Relaxed structures: P21/c LaTaO4(100) on R3c BiFeO3(11-20)

1 cell of LaTaO4(100) on 1 of BiFeO3(11-20), with [010] along [1-10-1]; the film is strained by +1.2% and +0.3% in the plane and −0.5% along its normal. The learned potential PET-MAD placed the film on the substrate, for up to three pairs of terminations. DFT then relaxed up to 6 Å on each side of the interface, with the rest of the substrate held and the rest of the film rigid, and the same atoms of each slab alone.

The strained slab of P21/c LaTaO4(100) alone (12 La, 48 O and 12 Ta atoms), relaxed in r2SCAN+rVV10:
72
Lattice="5.5861 0 0 0.056 7.88 0 0 0 33.6" pbc="T T F"
O 1.366 3.776 6.577
O 4.11 7.702 6.563
O 1.228 0.12 6.883
O 4.204 4.055 6.899
La 5.603 5.936 7.213
La 5.448 1.994 7.25
Ta 2.652 3.891 7.972
Ta 2.832 7.828 7.965
O 3.113 1.913 8.054
O 2.338 5.858 8.053
O 0.896 3.384 9.026
O 4.587 7.326 9.014
O 1.733 0.2 9.699
O 3.687 4.144 9.712
O 5.049 1.687 10.58
Ta 5.415 3.69 10.629
O 0.399 5.623 10.587
Ta 0.062 7.628 10.626
La 2.813 1.596 11.924
O 1.274 3.456 11.884
La 2.634 5.536 11.921
O 4.199 7.393 11.878
O 4.212 3.734 12.222
O 1.268 7.676 12.217
O 4.02 1.475 13.945
O 1.431 5.415 13.949
La 5.419 3.617 14.244
La 0.063 7.557 14.247
O 1.374 1.758 14.284
O 4.084 5.699 14.293
Ta 2.814 1.626 15.549
Ta 2.639 5.566 15.549
O 3.191 3.518 15.558
O 2.285 7.46 15.553
O 4.551 1.002 16.404
O 0.894 4.946 16.409
O 1.762 1.78 17.189
O 3.688 5.727 17.196
O 5.059 3.216 18.048
O 0.417 7.153 18.05
Ta 0.012 1.178 18.053
Ta 5.431 5.119 18.052
O 4.154 1.038 19.309
O 1.285 4.981 19.315
La 2.824 3.121 19.355
La 2.645 7.06 19.352
O 1.223 1.321 19.648
O 4.223 5.259 19.653
O 4.031 3 21.376
O 1.442 6.94 21.38
La 0.018 1.202 21.678
O 1.384 3.283 21.715
La 5.43 5.142 21.675
O 4.095 7.224 21.724
O 2.255 1.109 23.001
Ta 2.836 3.113 22.978
O 3.191 5.045 23.01
Ta 2.637 7.055 22.98
O 4.531 2.588 23.899
O 0.94 6.536 23.907
O 1.74 3.331 24.576
O 3.727 7.273 24.588
O 0.306 0.86 25.558
Ta 5.58 2.801 25.641
O 5.136 4.805 25.553
Ta 5.47 6.744 25.644
La 2.777 4.704 26.347
La 2.653 0.763 26.38
O 4.027 2.671 26.713
O 1.436 6.606 26.724
O 1.282 2.945 27.031
O 4.195 6.896 27.045

The interface (14 Bi, 14 Fe, 12 La, 90 O and 12 Ta atoms), relaxed in r2SCAN+rVV10:
142
Lattice="5.5861 0 0 0.056 7.88 0 0 0 56" pbc="T T F"
O 4.912 6.392 7.472
O 4.063 2.025 7.642
O 0.681 3.94 8.116
Bi 3.659 0.005 8.355
Bi 2.898 3.822 8.587
Fe 0.043 2.312 8.784
Fe 0.363 5.732 8.788
O 0.051 0.487 9.127
O 2.006 5.811 9.719
O 1.801 2.571 10.003
O 4.423 2.894 10.118
O 4.821 5.988 10.332
O 3.378 0.286 11.014
Fe 3.048 6.154 11.346
Fe 3.067 2.179 11.412
Bi 5.575 0.065 11.454
Bi 5.564 4.093 11.587
O 3.353 4.306 11.914
O 4.871 2.115 12.596
O 1.758 6.572 12.713
O 4.549 6.59 12.94
O 2.11 2.106 13.086
O 0.609 4.245 13.827
Bi 2.832 0.027 14.21
Fe 0.333 2.194 14.21
Bi 2.86 3.967 14.21
Fe 0.361 6.134 14.21
O 0.581 0.304 14.594
O 2.138 6.046 15.335
O 4.521 2.65 15.481
O 1.728 2.65 15.719
O 4.931 6.046 15.865
O 3.374 0.304 16.606
Bi 0.039 0.027 16.99
Fe 3.126 2.194 16.99
Bi 0.067 3.967 16.99
Fe 3.154 6.134 16.99
O 3.402 4.245 17.373
O 4.903 2.106 18.114
O 1.756 6.59 18.261
O 4.549 6.59 18.498
O 2.11 2.106 18.644
O 0.609 4.245 19.385
Bi 2.832 0.027 19.769
Fe 0.333 2.194 19.769
Bi 2.86 3.967 19.769
Fe 0.361 6.134 19.769
O 0.581 0.304 20.152
O 2.138 6.046 20.893
O 4.548 2.709 21.046
O 1.784 2.643 21.305
O 4.899 5.973 21.38
O 3.406 0.311 22.111
Bi 0.033 0.048 22.441
Bi 0.092 4.046 22.499
Fe 3.128 2.214 22.638
Fe 3.119 6.144 22.635
O 3.524 4.22 23.076
O 4.984 1.966 23.531
O 4.59 6.708 23.909
O 1.826 6.24 24.003
O 2.184 2.145 24.345
O 0.086 4.187 24.983
Fe 0.43 2.061 25.109
Fe 0.324 6.25 25.169
Bi 3.559 4.105 25.497
O 0.802 0.223 25.686
Bi 3.082 0.214 25.701
O 4.432 2.17 26.279
O 4.354 6.09 26.413
O 3.063 0.328 27.934
O 0.545 4.201 28.039
O 3.316 3.996 28.295
O 0.339 0.064 28.496
La 4.752 2.151 28.652
La 4.604 6.068 28.726
Ta 1.807 4.16 29.44
Ta 1.884 0.22 29.533
O 2.238 6.108 29.534
O 1.529 2.167 29.578
O 3.744 0.55 30.424
O 0.056 4.543 30.505
O 2.855 3.88 31.17
O 0.994 7.813 31.247
Ta 4.729 0.343 32.112
O 5.069 2.328 32.073
Ta 4.568 4.28 32.097
O 4.264 6.288 32.081
O 3.294 0.563 33.366
La 1.755 2.423 33.406
O 0.425 4.506 33.36
La 1.99 6.364 33.402
O 0.356 0.285 33.703
O 3.356 4.223 33.698
O 0.548 2.544 35.427
O 3.193 6.484 35.431
La 4.735 0.402 35.726
La 4.561 4.342 35.729
O 3.194 2.261 35.765
O 0.54 6.2 35.774
O 1.377 0.502 37.039
Ta 1.754 2.393 37.031
O 2.339 4.44 37.035
Ta 1.985 6.334 37.03
O 5.603 3.017 37.885
O 3.729 6.954 37.89
O 2.806 2.239 38.671
O 0.936 6.172 38.677
O 5.095 0.803 39.53
Ta 4.556 2.841 39.534
O 4.207 4.746 39.532
Ta 4.779 6.78 39.534
La 1.744 0.898 40.837
O 0.414 2.981 40.791
La 1.979 4.839 40.833
O 3.339 6.919 40.797
O 3.345 2.699 41.13
O 0.401 6.641 41.135
O 0.537 1.02 42.858
O 3.182 4.959 42.862
O 3.183 0.736 43.196
La 4.55 2.817 43.16
O 0.529 4.676 43.205
La 4.78 6.757 43.157
Ta 1.732 0.906 44.459
O 2.313 2.91 44.483
Ta 1.987 4.844 44.462
O 1.433 6.854 44.491
O 0.037 1.431 45.381
O 3.684 5.363 45.389
O 2.828 0.688 46.057
O 0.897 4.626 46.069
O 4.262 3.159 47.04
O 5.074 7.094 47.035
Ta 4.574 1.218 47.122
Ta 4.74 5.155 47.126
La 1.847 7.195 47.828
La 1.915 3.256 47.861
O 0.541 1.348 48.194
O 3.188 5.294 48.206
O 3.286 1.075 48.513
O 0.429 5.003 48.527

The interface (14 Bi, 14 Fe, 12 La, 90 O and 12 Ta atoms), relaxed in r2SCAN+rVV10:
142
Lattice="5.5861 0 0 0.056 7.88 0 0 0 56" pbc="T T F"
O 1.236 6.651 7.24
O 1.953 2.045 7.595
Bi 2.511 0.028 8.239
O 0.556 4.12 8.242
Bi 2.807 3.88 8.494
Fe 0.474 5.918 8.732
Fe 0.45 2.299 8.855
O 0.591 0.458 9.166
O 2.131 5.901 9.739
O 4.46 2.699 9.835
O 1.821 2.822 10.162
O 4.902 6.094 10.176
O 3.373 0.312 11
Fe 3.128 6.19 11.323
Bi 0.006 0.077 11.382
Fe 3.163 2.195 11.362
Bi 5.613 4.102 11.462
O 3.432 4.306 11.78
O 4.884 2.174 12.485
O 1.757 6.551 12.646
O 4.549 6.59 12.846
O 2.11 2.106 12.993
O 0.609 4.245 13.733
Bi 2.832 0.027 14.117
Fe 0.333 2.194 14.117
Bi 2.86 3.967 14.117
Fe 0.361 6.134 14.117
O 0.581 0.304 14.501
O 2.138 6.046 15.242
O 4.521 2.65 15.388
O 1.728 2.65 15.625
O 4.931 6.046 15.772
O 3.374 0.304 16.513
Bi 0.039 0.027 16.896
Fe 3.126 2.194 16.896
Bi 0.067 3.967 16.896
Fe 3.154 6.134 16.896
O 3.402 4.245 17.28
O 4.903 2.106 18.021
O 1.756 6.59 18.167
O 4.549 6.59 18.404
O 2.11 2.106 18.551
O 0.609 4.245 19.292
Bi 2.832 0.027 19.675
Fe 0.333 2.194 19.675
Bi 2.86 3.967 19.675
Fe 0.361 6.134 19.675
O 0.581 0.304 20.059
O 2.138 6.046 20.8
O 4.528 2.633 20.932
O 1.716 2.649 21.179
O 4.924 6.055 21.333
O 3.38 0.324 22.006
Bi 5.535 0.109 22.36
Bi 5.585 3.993 22.418
Fe 3.073 2.253 22.505
Fe 3.138 6.093 22.472
O 3.389 4.233 22.762
O 4.843 2.122 23.542
O 1.771 6.613 23.744
O 4.416 6.611 23.984
O 2.076 1.846 24.064
O 0.573 4.24 24.859
Fe 0.424 2.102 25.015
Fe 0.339 6.166 24.991
Bi 2.627 0.026 25.335
O 0.435 0.24 25.442
Bi 2.538 4.092 26.061
O 1.718 6.06 26.467
O 1.295 2.486 26.657
O 5.093 0.172 28.316
O 2.54 4.154 28.256
O 2.336 0.425 28.616
O 5.255 4.396 28.665
La 0.901 2.263 28.942
La 1.123 6.271 28.863
Ta 3.848 0.252 29.743
O 4.147 2.26 29.834
Ta 3.776 4.217 29.819
O 3.428 6.197 29.853
O 1.934 3.827 30.707
O 0.105 7.717 30.765
O 2.837 0.558 31.477
O 4.752 4.485 31.498
O 0.59 2.067 32.342
Ta 1.103 0.116 32.37
Ta 0.951 4.057 32.39
O 1.473 5.986 32.369
O 2.38 3.829 33.638
O 5.306 7.766 33.632
La 3.92 1.969 33.678
La 3.741 5.908 33.675
O 2.319 0.169 33.971
O 5.318 4.106 33.976
O 5.127 1.848 35.699
O 2.537 5.788 35.703
La 1.114 0.05 36.001
O 2.48 2.131 36.038
La 0.94 3.99 35.999
O 5.191 6.071 36.047
Ta 3.92 1.998 37.303
O 4.298 3.89 37.312
Ta 3.745 5.938 37.303
O 3.391 7.832 37.308
O 0.071 1.375 38.158
O 2.001 5.318 38.163
O 2.868 2.153 38.943
O 4.795 6.1 38.95
Ta 1.119 1.551 39.807
O 0.579 3.589 39.803
Ta 0.951 5.492 39.806
O 1.524 7.526 39.804
O 5.26 1.411 41.063
La 3.931 3.494 41.109
O 2.391 5.353 41.069
La 3.752 7.433 41.106
O 2.33 1.694 41.402
O 5.329 5.631 41.407
O 5.138 3.372 43.13
O 2.548 7.313 43.134
La 1.124 1.574 43.432
La 0.951 5.515 43.43
O 2.491 3.656 43.469
O 5.202 7.596 43.478
Ta 3.942 3.486 44.732
Ta 3.743 7.428 44.734
O 3.362 1.481 44.755
O 4.297 5.418 44.764
O 0.052 2.961 45.653
O 2.046 6.909 45.661
O 2.846 3.704 46.33
O 4.833 7.646 46.342
O 1.412 1.233 47.312
O 0.657 5.178 47.307
Ta 1.101 3.174 47.395
Ta 0.991 7.117 47.398
La 3.76 1.136 48.134
La 3.883 5.077 48.101
O 5.133 3.044 48.467
O 2.542 6.978 48.478
O 2.388 3.317 48.785
O 5.301 7.269 48.799
